Relaxed structures from a DFT study of a Si dangling bond (backed by three O) near the interface of SiO2 on Si(001) (model 3)

They can include metastable forms and reference structures, such as a clean host or a free molecule. Learned potentials proposed many of the starting structures, and made any amorphous part.

A reaction's end (ClH6O69Si133, net moment 1 μB), relaxed in r2SCAN:
209
Lattice="10.8886 0 0 0 10.8886 0 0.5359 0.1607 30.0152" pbc="T T T"
Si 1.775 0.997 0.122
H 1.472 2.439 0.064
O 8.37 2.702 0.244
O 2.848 8.193 0.155
Si 4.377 4.104 0.638
Si 1.677 7.112 0.603
Si 9.144 9.092 0.733
Si 3.995 9.281 0.661
Si 7.281 1.571 0.752
Si 9.488 3.767 0.826
Si 7.473 7.36 0.775
Si 2.823 5.42 1.861
Si 2.86 0.025 1.97
Si 5.695 2.775 2.033
Si 8.36 5.507 1.968
Si 0.102 8.215 1.959
Si 5.615 8.177 1.978
Si 8.312 10.843 2.083
Si 10.928 2.69 2.267
Si 4.249 1.396 3.316
Si 4.232 6.755 3.283
Si 1.459 9.58 3.334
Si 1.514 4.114 3.359
Si 7.003 4.16 3.391
Si 9.736 6.796 3.379
Si 6.864 9.57 3.419
Si 9.648 1.254 3.514
Si 2.862 8.168 4.635
Si 2.883 2.743 4.7
Si 5.579 5.46 4.73
Si 8.302 8.172 4.699
Si 5.545 0.049 4.764
Si 8.308 2.736 4.757
Si 0.179 5.456 4.763
Si 0.16 10.848 4.823
Si 1.521 1.381 6.093
Si 6.927 1.396 6.118
Si 4.231 4.094 6.091
Si 9.694 4.078 6.101
Si 1.537 6.837 6.084
Si 6.947 6.824 6.085
Si 4.188 9.525 6.064
Si 9.648 9.498 6.122
Si 8.311 5.442 7.435
Si 5.572 8.188 7.438
Si 2.852 10.888 7.447
Si 0.154 2.72 7.468
Si 5.578 2.749 7.471
Si 2.879 5.464 7.454
Si 0.145 8.156 7.457
Si 8.298 10.902 7.458
Si 4.21 1.374 8.796
Si 9.666 1.364 8.836
Si 1.519 4.086 8.812
Si 6.957 4.098 8.824
Si 4.235 6.825 8.83
Si 9.679 6.785 8.803
Si 1.486 9.534 8.816
Si 6.922 9.551 8.813
Si 8.295 8.153 10.126
Si 2.88 2.73 10.179
Si 8.302 2.734 10.201
Si 11.036 5.424 10.166
Si 5.606 5.459 10.185
Si 2.853 8.187 10.184
Si 5.556 10.93 10.164
Si 11.027 10.882 10.191
Si 1.524 1.36 11.532
Si 4.253 4.091 11.547
Si 1.51 6.773 11.525
Si 6.971 6.817 11.545
Si 9.631 9.495 11.5
Si 4.2 9.589 11.535
Si 6.886 1.399 11.553
Si 9.687 4.089 11.559
Si 10.965 8.085 12.838
Si 5.587 8.222 12.829
Si 8.221 10.842 12.817
Si 11.066 2.71 12.879
Si 2.914 5.451 12.903
Si 8.331 5.454 12.933
Si 5.573 2.776 12.994
Si 2.858 10.926 12.959
Si 9.601 1.311 14.081
Si 1.434 9.433 14.134
Si 1.57 4.057 14.246
Si 4.286 6.891 14.217
Si 9.672 6.791 14.346
Si 6.897 9.525 14.268
Si 4.211 1.415 14.39
Si 6.977 4.159 14.356
Si 10.889 10.748 15.396
Si 8.386 2.675 15.548
Si 2.815 8.174 15.531
Si 11.107 5.389 15.613
Si 5.77 5.757 15.663
Si 8.274 8.196 15.658
Si 5.591 10.907 15.684
Si 3.055 2.974 15.775
O 1.076 0.891 16.087
Si 10.118 3.639 16.806
Si 7.272 1.152 16.942
Si 4.222 4.633 16.883
Si 1.793 6.566 16.912
Si 4.006 9.637 16.888
Si 9.413 9.76 16.927
Si 0.832 1.994 17.249
O 2.346 2.598 17.266
Si 6.921 7.127 17.264
O 3.017 5.612 17.444
O 8.353 10.909 17.453
H 3.101 10.566 17.622
O 6.752 1.995 18.241
O 5.016 4.011 18.161
H 9.712 4.015 18.173
O 1.076 7.212 18.226
O 9.994 8.998 18.262
Si 5.377 8.533 18.373
O 11.212 1.166 18.546
Si 6.308 3.402 18.905
O 7.553 4.452 18.935
O 9.558 6.435 18.968
Si 10.617 7.675 18.978
Si 7.982 6.02 19.151
O 5.993 9.804 19.238
O 4.745 7.51 19.503
Si 10.914 1.194 20.132
O 5.832 3.11 20.405
O 9.32 1.122 20.474
O 11.036 8.107 20.48
O 0.642 2.575 20.668
O 7.717 6.321 20.743
Si 5.65 10.375 20.723
O 4.67 0.766 20.759
O 0.704 10.749 20.773
O 3.235 2.914 21.006
Si 4.536 7.648 21.109
Si 4.704 2.314 21.238
O 1.586 4.934 21.358
Si 10.941 9.415 21.43
O 7.037 10.844 21.38
O 3.008 7.248 21.453
O 4.906 9.174 21.528
Si 8.592 0.228 21.627
Si 1.764 3.317 21.552
O 9.364 9.695 21.697
O 5.479 6.642 21.939
Si 6.973 6.087 22.172
Si 2.319 6.041 22.279
O 6.957 4.526 22.626
O 5.182 2.496 22.778
O 0.802 9.132 22.829
O 8.733 0.995 23.034
O 1.492 2.823 23.062
O 3.473 5.226 23.073
O 1.331 6.634 23.404
O 7.617 6.936 23.394
Si 6.176 3.482 23.601
H 1.954 3.228 23.804
Si 0.627 7.978 23.944
O 9.97 7.656 24.15
Si 8.082 1.211 24.489
O 7.181 2.554 24.458
Si 3.9 5.121 24.618
O 5.314 4.354 24.662
Si 8.547 7.185 24.694
O 7.199 10.787 24.895
O 2.714 4.227 25.277
O 4.027 6.582 25.286
O 1.242 8.438 25.356
Cl 2.883 10.9 25.369
O 9.312 1.453 25.507
O 8.703 5.796 25.53
O 7.992 8.366 25.665
O 5.474 8.793 25.715
Si 6.904 9.547 25.908
O 0.73 2.731 26.168
Si 4.541 7.649 26.393
Si 2.065 9.348 26.395
Si 10.137 2.243 26.639
Si 2.019 3.603 26.595
O 9.325 3.603 27.015
Si 8.951 5.186 27.011
O 3.249 8.421 27.013
O 3.108 2.666 27.319
O 5.314 4.11 27.439
O 6.947 10.191 27.401
O 5.354 6.799 27.518
O 1.081 9.932 27.528
O 1.635 4.836 27.558
O 10.167 6.029 27.711
O 10.335 1.164 27.841
O 5.35 1.418 27.774
O 7.588 5.381 27.85
Si 4.548 2.799 28.026
Si 6.001 5.429 28.104
Si 6.182 0.218 28.495
Si 10.993 10.743 28.543
Si 0.584 5.548 28.553
H 3.173 0.785 28.995
O 9.896 9.718 29.161
O 1.383 6.75 29.287
O 7.259 0.951 29.447
H 7.69 7.292 29.362
O 5.211 10.131 29.351
O 4.35 3.103 29.616
O 10.955 4.449 29.61
O 5.728 5.348 29.706
O 0.914 0.337 29.858

A reaction's end (ClH6O69Si133, net moment 1 μB), relaxed in r2SCAN:
209
Lattice="10.8886 0 0 0 10.8886 0 0.5359 0.1607 30.0152" pbc="T T T"
O 8.32 2.692 0.244
O 2.808 8.182 0.154
Si 4.397 4.105 0.643
Si 1.652 7.092 0.605
Si 3.93 9.303 0.626
Si 1.281 1.271 0.716
Si 7.245 1.554 0.775
Si 9.435 3.764 0.824
Si 7.444 7.367 0.777
Si 9.122 9.095 0.766
Si 2.815 5.407 1.855
Si 2.83 0.026 1.969
Si 8.325 5.508 1.967
Si 0.087 8.202 1.968
Si 5.571 8.201 1.95
Si 5.675 2.765 2.06
Si 8.29 10.842 2.113
Si 0.043 2.61 2.174
Si 4.225 1.379 3.33
Si 1.485 4.08 3.324
Si 4.216 6.757 3.27
Si 1.454 9.561 3.347
Si 6.985 4.157 3.402
Si 9.713 6.784 3.378
Si 6.832 9.559 3.419
Si 9.629 1.265 3.524
Si 2.85 8.15 4.641
Si 2.855 2.733 4.695
Si 0.161 5.428 4.74
Si 5.558 5.464 4.725
Si 8.277 8.162 4.694
Si 5.526 0.038 4.773
Si 8.292 2.735 4.766
Si 0.145 10.842 4.818
Si 1.503 1.371 6.095
Si 6.914 1.389 6.115
Si 4.209 4.09 6.079
Si 9.68 4.073 6.105
Si 1.518 6.811 6.071
Si 6.928 6.819 6.087
Si 4.17 9.514 6.07
Si 9.63 9.491 6.113
Si 8.297 5.44 7.434
Si 11.018 8.142 7.441
Si 5.558 8.183 7.441
Si 2.836 10.882 7.447
Si 0.14 2.713 7.469
Si 5.562 2.746 7.46
Si 2.862 5.454 7.451
Si 8.286 10.895 7.455
Si 4.198 1.371 8.789
Si 9.651 1.358 8.834
Si 1.506 4.079 8.811
Si 6.943 4.093 8.817
Si 4.219 6.817 8.827
Si 9.666 6.782 8.799
Si 1.47 9.522 8.806
Si 6.91 9.547 8.812
Si 8.286 8.151 10.123
Si 2.871 2.726 10.174
Si 8.289 2.731 10.195
Si 11.025 5.422 10.16
Si 5.595 5.454 10.18
Si 2.84 8.183 10.178
Si 5.545 10.93 10.158
Si 11.015 10.875 10.184
Si 1.515 1.354 11.523
Si 6.876 1.397 11.548
Si 4.244 4.087 11.543
Si 1.499 6.77 11.52
Si 6.962 6.814 11.538
Si 9.621 9.493 11.498
Si 4.189 9.587 11.526
Si 9.676 4.087 11.55
Si 10.958 8.084 12.833
Si 5.58 8.224 12.819
Si 8.212 10.843 12.812
Si 11.058 2.709 12.868
Si 2.906 5.45 12.897
Si 8.323 5.454 12.925
Si 5.564 2.774 12.991
Si 2.85 10.925 12.953
Si 9.596 1.312 14.073
Si 1.429 9.433 14.129
Si 1.562 4.056 14.237
Si 4.281 6.893 14.207
Si 6.971 4.159 14.349
Si 9.664 6.791 14.339
Si 6.888 9.527 14.262
Si 4.204 1.411 14.386
Si 10.886 10.752 15.387
Si 8.382 2.677 15.54
Si 2.815 8.176 15.523
Si 11.102 5.39 15.604
Si 8.269 8.201 15.648
Si 5.768 5.764 15.652
Si 5.583 10.906 15.684
Si 3.048 2.974 15.764
O 1.075 0.89 16.082
Si 10.117 3.641 16.797
Si 7.27 1.153 16.933
Si 4.219 4.635 16.864
Si 1.794 6.567 16.898
Si 4 9.634 16.892
Si 9.412 9.764 16.916
Si 0.829 1.997 17.24
O 2.344 2.6 17.259
Si 6.916 7.138 17.254
O 3.017 5.612 17.433
O 8.351 10.912 17.447
H 3.091 10.564 17.621
O 5.019 4.012 18.14
O 6.758 2 18.235
H 9.718 4.015 18.167
O 1.083 7.219 18.21
O 9.999 9.005 18.249
Si 5.379 8.539 18.381
O 11.203 1.176 18.539
Si 6.321 3.419 18.877
O 7.564 4.466 18.902
O 9.568 6.445 18.953
Si 10.627 7.685 18.964
Si 7.99 6.034 19.127
O 6.001 9.818 19.233
O 4.771 7.519 19.528
Si 10.928 1.219 20.129
O 5.849 3.15 20.386
O 9.339 1.165 20.498
O 11.055 8.12 20.462
O 0.678 2.603 20.635
O 4.685 0.793 20.743
O 7.721 6.331 20.718
Si 5.667 10.397 20.715
O 0.712 10.768 20.765
O 3.258 2.946 21.04
Si 4.565 7.668 21.135
Si 4.729 2.343 21.207
O 1.607 4.966 21.366
Si 10.948 9.428 21.412
O 7.049 10.889 21.368
O 3.042 7.266 21.489
O 4.932 9.201 21.534
Si 8.609 0.242 21.626
Si 1.771 3.348 21.553
O 9.364 9.7 21.652
O 5.516 6.672 21.973
Si 7.015 6.113 22.166
Si 2.336 6.063 22.309
O 7.003 4.549 22.623
O 5.25 2.505 22.749
O 0.792 9.152 22.816
O 1.451 2.848 23.049
O 8.76 0.958 23.058
O 3.474 5.228 23.106
O 1.339 6.668 23.418
O 7.706 6.957 23.363
Si 6.237 3.502 23.597
H 4.37 1.358 23.808
H 1.947 3.17 23.808
Si 0.664 8.028 23.967
O 10.016 7.708 24.253
O 7.222 2.551 24.446
Si 8.1 1.188 24.507
Cl 3.653 0.631 24.615
O 5.344 4.341 24.649
Si 3.92 5.099 24.645
Si 8.575 7.201 24.708
O 7.188 10.784 24.909
O 2.759 4.179 25.31
O 4.051 6.55 25.326
O 1.347 8.534 25.325
O 9.319 1.409 25.542
O 8.7 5.795 25.523
O 7.956 8.356 25.669
O 5.439 8.799 25.733
Si 6.876 9.543 25.919
O 0.757 2.676 26.154
Si 4.545 7.631 26.43
Si 2.117 9.379 26.48
Si 2.035 3.55 26.611
Si 10.162 2.218 26.65
O 9.358 3.592 26.988
Si 8.965 5.17 26.996
O 3.245 8.345 27.09
O 3.102 2.612 27.372
O 5.288 4.13 27.428
O 6.928 10.177 27.416
O 5.409 6.806 27.534
O 1.622 4.781 27.567
O 1.045 9.871 27.604
O 10.176 6.019 27.691
O 5.369 1.432 27.76
O 7.605 5.332 27.847
O 10.368 1.177 27.884
Si 4.56 2.802 28.03
Si 6.021 5.42 28.109
Si 6.15 0.212 28.495
Si 0.574 5.515 28.549
Si 11 10.746 28.598
O 9.867 9.753 29.207
O 1.371 6.71 29.291
O 5.1 10.162 29.3
H 7.696 7.299 29.357
O 7.212 0.902 29.493
O 4.41 3.099 29.618
O 10.908 4.429 29.603
H 2.335 2.366 29.729
O 5.761 5.343 29.715
O 0.945 0.313 29.903

A reaction's end (ClH6O69Si133, net moment 1 μB), relaxed in r2SCAN:
209
Lattice="10.8886 0 0 0 10.8886 0 0.5359 0.1607 30.0152" pbc="T T T"
O 2.815 8.195 0.143
O 8.327 2.708 0.234
Si 4.407 4.116 0.642
Si 1.658 7.108 0.603
Si 3.937 9.316 0.619
Si 1.302 1.29 0.715
Si 9.152 9.105 0.743
Si 7.252 1.569 0.762
Si 9.444 3.776 0.821
Si 7.462 7.383 0.764
Si 2.819 5.415 1.848
Si 5.583 8.211 1.937
Si 2.842 0.036 1.97
Si 8.336 5.522 1.961
Si 0.1 8.214 1.973
Si 5.688 2.778 2.058
Si 8.303 10.85 2.089
Si 0.047 2.616 2.171
Si 4.238 1.39 3.329
Si 1.492 4.086 3.32
Si 4.226 6.766 3.26
Si 1.466 9.573 3.349
Si 6.997 4.169 3.399
Si 9.723 6.793 3.377
Si 6.847 9.568 3.405
Si 9.633 1.269 3.517
Si 2.861 8.156 4.638
Si 2.863 2.741 4.692
Si 0.169 5.434 4.738
Si 5.565 5.472 4.72
Si 8.286 8.17 4.689
Si 5.541 0.043 4.766
Si 8.3 2.741 4.762
Si 0.15 10.851 4.816
Si 1.51 1.379 6.093
Si 6.923 1.395 6.113
Si 4.217 4.097 6.076
Si 9.689 4.078 6.103
Si 1.527 6.816 6.067
Si 6.936 6.826 6.083
Si 4.182 9.521 6.065
Si 9.637 9.497 6.111
Si 8.303 5.444 7.431
Si 2.87 5.459 7.45
Si 0.137 8.146 7.439
Si 5.566 8.188 7.439
Si 2.845 10.886 7.443
Si 0.147 2.718 7.469
Si 5.568 2.75 7.458
Si 8.293 10.9 7.455
Si 4.205 1.374 8.788
Si 9.659 1.361 8.834
Si 1.513 4.083 8.811
Si 6.949 4.096 8.815
Si 4.226 6.822 8.826
Si 9.673 6.785 8.798
Si 1.478 9.525 8.804
Si 6.917 9.551 8.812
Si 8.292 8.153 10.123
Si 2.876 2.728 10.175
Si 8.294 2.732 10.196
Si 11.03 5.424 10.161
Si 5.6 5.456 10.18
Si 2.845 8.185 10.178
Si 5.55 10.931 10.159
Si 11.021 10.876 10.183
Si 1.52 1.355 11.524
Si 6.881 1.398 11.55
Si 4.249 4.089 11.543
Si 1.504 6.772 11.522
Si 6.966 6.815 11.539
Si 9.627 9.494 11.498
Si 4.194 9.588 11.529
Si 9.681 4.087 11.552
Si 10.962 8.085 12.836
Si 5.583 8.222 12.823
Si 8.217 10.842 12.815
Si 11.061 2.707 12.871
Si 2.91 5.45 12.898
Si 8.326 5.453 12.928
Si 5.568 2.774 12.991
Si 2.854 10.924 12.955
Si 9.599 1.31 14.079
Si 1.433 9.432 14.134
Si 1.566 4.055 14.238
Si 4.283 6.891 14.212
Si 9.667 6.79 14.342
Si 6.892 9.524 14.265
Si 4.207 1.411 14.388
Si 6.974 4.157 14.352
Si 10.887 10.747 15.395
Si 8.383 2.674 15.545
Si 2.817 8.175 15.529
Si 11.105 5.387 15.605
Si 5.768 5.756 15.657
Si 8.269 8.194 15.654
Si 5.588 10.906 15.684
Si 3.051 2.972 15.768
O 1.072 0.886 16.094
Si 10.117 3.64 16.8
Si 7.27 1.151 16.941
Si 4.22 4.629 16.876
Si 1.793 6.563 16.903
Si 4.006 9.635 16.893
Si 9.41 9.757 16.924
Si 0.83 1.997 17.249
O 2.344 2.599 17.261
Si 6.916 7.125 17.26
O 3.017 5.609 17.437
O 8.353 10.908 17.451
H 3.098 10.564 17.623
O 6.753 1.993 18.242
O 5.016 4.007 18.152
H 9.712 4.016 18.167
O 1.077 7.21 18.215
O 9.994 8.995 18.258
Si 5.379 8.529 18.379
O 11.209 1.181 18.553
Si 6.308 3.404 18.9
O 7.554 4.453 18.924
O 9.56 6.432 18.957
Si 10.619 7.671 18.969
Si 7.983 6.019 19.142
O 6.011 9.794 19.241
O 4.747 7.509 19.512
Si 10.922 1.196 20.14
O 5.835 3.127 20.403
O 9.33 1.128 20.494
O 11.041 8.097 20.472
O 4.698 0.774 20.736
O 0.661 2.567 20.686
O 7.721 6.322 20.733
Si 5.667 10.374 20.722
O 0.707 10.738 20.759
O 3.25 2.914 21.034
Si 4.545 7.649 21.12
Si 4.722 2.314 21.242
O 1.6 4.933 21.38
Si 10.946 9.405 21.421
O 7.049 10.844 21.39
O 3.021 7.245 21.476
O 4.915 9.178 21.53
Si 8.605 0.221 21.638
Si 1.776 3.314 21.575
O 9.369 9.684 21.688
O 5.493 6.644 21.948
Si 6.989 6.091 22.169
Si 2.332 6.039 22.305
H 2.788 0.332 22.604
O 6.983 4.53 22.626
O 5.221 2.486 22.777
O 0.807 9.127 22.82
O 8.758 0.967 23.055
O 1.489 2.831 23.086
O 3.479 5.218 23.102
O 1.344 6.639 23.427
O 7.643 6.946 23.382
Si 6.21 3.478 23.6
H 1.971 3.215 23.826
Si 0.641 7.99 23.954
O 9.986 7.669 24.179
Si 8.104 1.201 24.506
O 7.22 2.556 24.458
Si 3.925 5.102 24.641
O 5.345 4.347 24.661
Si 8.556 7.189 24.695
O 7.203 10.789 24.914
O 2.759 4.191 25.312
O 4.045 6.562 25.314
O 1.264 8.479 25.351
Cl 2.941 10.92 25.422
O 9.329 1.428 25.536
O 8.701 5.792 25.52
O 7.989 8.362 25.671
O 5.472 8.792 25.706
Si 6.902 9.544 25.916
O 0.748 2.721 26.172
Si 4.553 7.649 26.402
Si 2.089 9.362 26.411
Si 2.035 3.583 26.623
Si 10.157 2.238 26.653
O 9.337 3.6 27.006
Si 8.956 5.181 26.999
O 3.256 8.412 27.023
O 3.104 2.644 27.379
O 5.289 4.151 27.426
O 6.929 10.177 27.415
O 5.382 6.828 27.536
O 1.109 9.949 27.545
O 1.636 4.823 27.571
O 5.371 1.446 27.736
O 10.17 6.029 27.693
O 7.595 5.369 27.842
O 10.371 1.188 27.879
Si 4.57 2.818 28.026
Si 6.012 5.445 28.107
Si 6.151 0.228 28.482
Si 0.574 5.54 28.551
Si 11.043 10.767 28.572
O 9.938 9.742 29.18
O 1.361 6.743 29.291
H 7.712 7.308 29.345
O 5.099 10.185 29.293
O 7.213 0.924 29.477
O 4.44 3.1 29.617
O 10.922 4.444 29.602
O 5.756 5.366 29.713
H 2.361 2.406 29.753
O 0.995 0.334 29.869

A reaction's end (ClH6O69Si133, net moment 1 μB), relaxed in r2SCAN:
209
Lattice="10.8886 0 0 0 10.8886 0 0.5359 0.1607 30.0152" pbc="T T T"
O 2.812 8.205 0.143
O 8.32 2.716 0.25
Si 4.412 4.116 0.631
Si 1.659 7.111 0.599
Si 3.938 9.323 0.619
Si 1.302 1.316 0.727
Si 9.151 9.112 0.747
Si 7.25 1.574 0.78
Si 9.426 3.79 0.845
Si 7.458 7.391 0.767
Si 2.822 5.417 1.84
Si 5.58 8.219 1.941
Si 2.841 0.047 1.968
Si 8.321 5.534 1.979
Si 0.098 8.216 1.972
Si 5.682 2.787 2.065
Si 8.304 10.855 2.1
Si 0.04 2.63 2.183
Si 4.234 1.398 3.333
Si 1.492 4.098 3.322
Si 4.223 6.77 3.26
Si 1.464 9.58 3.346
Si 6.986 4.177 3.411
Si 9.719 6.802 3.382
Si 6.844 9.574 3.41
Si 9.631 1.276 3.526
Si 2.857 8.163 4.636
Si 2.858 2.749 4.695
Si 0.167 5.443 4.74
Si 5.556 5.48 4.728
Si 8.282 8.178 4.695
Si 5.537 0.051 4.768
Si 8.295 2.748 4.768
Si 0.15 10.856 4.819
Si 1.506 1.385 6.095
Si 6.917 1.402 6.117
Si 4.21 4.104 6.081
Si 9.685 4.086 6.105
Si 1.523 6.826 6.069
Si 6.931 6.833 6.087
Si 4.178 9.527 6.065
Si 9.633 9.505 6.115
Si 8.299 5.451 7.433
Si 0.132 8.153 7.441
Si 5.56 8.195 7.441
Si 2.84 10.893 7.444
Si 0.142 2.725 7.471
Si 5.562 2.757 7.461
Si 2.863 5.467 7.453
Si 8.288 10.908 7.457
Si 4.199 1.381 8.789
Si 9.653 1.369 8.835
Si 1.507 4.09 8.812
Si 6.944 4.104 8.817
Si 4.221 6.829 8.828
Si 9.668 6.793 8.799
Si 1.472 9.533 8.805
Si 6.911 9.558 8.813
Si 8.286 8.16 10.123
Si 2.87 2.735 10.175
Si 8.288 2.74 10.197
Si 11.024 5.431 10.162
Si 5.594 5.463 10.181
Si 2.839 8.192 10.179
Si 5.544 10.939 10.159
Si 11.015 10.883 10.184
Si 1.514 1.362 11.524
Si 6.874 1.405 11.55
Si 4.243 4.095 11.544
Si 1.498 6.778 11.521
Si 6.961 6.822 11.539
Si 9.62 9.501 11.498
Si 4.188 9.595 11.528
Si 9.674 4.095 11.553
Si 10.955 8.091 12.835
Si 5.578 8.23 12.821
Si 8.209 10.848 12.813
Si 11.054 2.714 12.87
Si 2.903 5.457 12.898
Si 8.32 5.46 12.927
Si 5.561 2.78 12.992
Si 2.847 10.931 12.954
Si 9.59 1.316 14.076
Si 1.426 9.439 14.131
Si 1.558 4.061 14.238
Si 4.278 6.899 14.208
Si 9.66 6.797 14.341
Si 6.885 9.532 14.264
Si 4.2 1.417 14.388
Si 6.968 4.164 14.351
Si 10.88 10.755 15.39
Si 8.375 2.681 15.544
Si 2.812 8.182 15.524
Si 11.096 5.393 15.604
Si 5.762 5.765 15.653
Si 8.262 8.203 15.652
Si 5.579 10.911 15.686
Si 3.042 2.977 15.767
O 1.067 0.898 16.079
Si 10.109 3.646 16.8
Si 7.262 1.159 16.941
Si 4.212 4.638 16.867
Si 1.787 6.571 16.895
Si 3.999 9.638 16.895
Si 9.404 9.767 16.921
Si 0.821 2 17.242
O 2.336 2.603 17.26
Si 6.91 7.133 17.258
O 3.009 5.616 17.43
O 8.344 10.916 17.45
H 3.088 10.567 17.622
O 5.009 4.016 18.142
O 6.746 2.002 18.242
H 9.702 4.019 18.168
O 1.074 7.223 18.206
O 9.987 9.005 18.255
Si 5.368 8.528 18.384
O 11.194 1.169 18.535
Si 6.296 3.412 18.897
O 7.542 4.461 18.931
O 9.56 6.437 18.944
Si 10.616 7.679 18.96
Si 7.982 6.027 19.134
O 5.992 9.792 19.253
O 4.738 7.499 19.509
Si 10.911 1.199 20.123
O 5.803 3.132 20.393
O 9.321 1.117 20.481
O 11.044 8.107 20.461
O 0.652 2.578 20.649
O 7.731 6.343 20.724
Si 5.658 10.355 20.743
O 4.699 0.762 20.781
O 0.711 10.754 20.76
O 3.232 2.86 21.1
Si 4.535 7.626 21.119
Si 4.728 2.308 21.264
O 1.572 4.897 21.434
Si 10.956 9.413 21.411
O 7.05 10.812 21.401
O 3.015 7.2 21.468
O 4.897 9.156 21.536
Si 8.604 0.214 21.635
Si 1.752 3.28 21.602
O 9.382 9.685 21.694
O 5.501 6.634 21.942
Si 7.005 6.102 22.161
Si 2.334 6.008 22.329
O 7.02 4.542 22.616
O 5.268 2.502 22.779
O 0.827 9.132 22.804
O 8.761 0.978 23.042
O 1.455 2.872 23.131
O 3.501 5.215 23.111
O 1.354 6.644 23.443
O 7.662 6.966 23.368
H 1.961 2.181 23.578
Si 6.246 3.501 23.604
Si 0.653 8.001 23.94
O 9.999 7.701 24.194
Si 8.126 1.219 24.501
O 7.258 2.582 24.464
Cl 3.487 0.677 24.552
Si 3.955 5.119 24.647
O 5.386 4.378 24.657
Si 8.564 7.206 24.688
O 7.229 10.812 24.923
O 4.101 6.612 25.264
O 1.29 8.526 25.328
O 2.822 4.274 25.403
O 9.368 1.432 25.515
O 8.711 5.809 25.511
H 2.822 10.627 25.584
O 7.98 8.37 25.664
O 5.468 8.852 25.736
Si 6.918 9.571 25.924
O 0.787 2.696 26.157
Si 4.585 7.658 26.391
Si 2.089 9.335 26.454
Si 10.187 2.249 26.634
Si 2.063 3.575 26.622
O 9.372 3.613 26.979
Si 8.975 5.189 26.984
O 3.274 8.397 27.038
O 3.115 2.608 27.38
O 5.306 4.136 27.421
O 6.97 10.187 27.43
O 5.408 6.82 27.515
O 1.625 4.766 27.622
O 1.119 9.981 27.557
O 5.388 1.433 27.737
O 10.189 6.038 27.679
O 7.614 5.358 27.834
O 10.37 1.206 27.875
Si 4.581 2.804 28.017
Si 6.029 5.433 28.095
Si 6.17 0.225 28.491
Si 0.573 5.536 28.56
Si 11.035 10.797 28.586
O 9.943 9.758 29.185
O 1.37 6.75 29.28
H 7.711 7.308 29.348
O 5.111 10.175 29.288
O 7.216 0.924 29.498
O 4.454 3.093 29.61
O 10.891 4.481 29.633
O 5.763 5.364 29.701
H 2.361 2.438 29.769
O 0.991 0.364 29.877
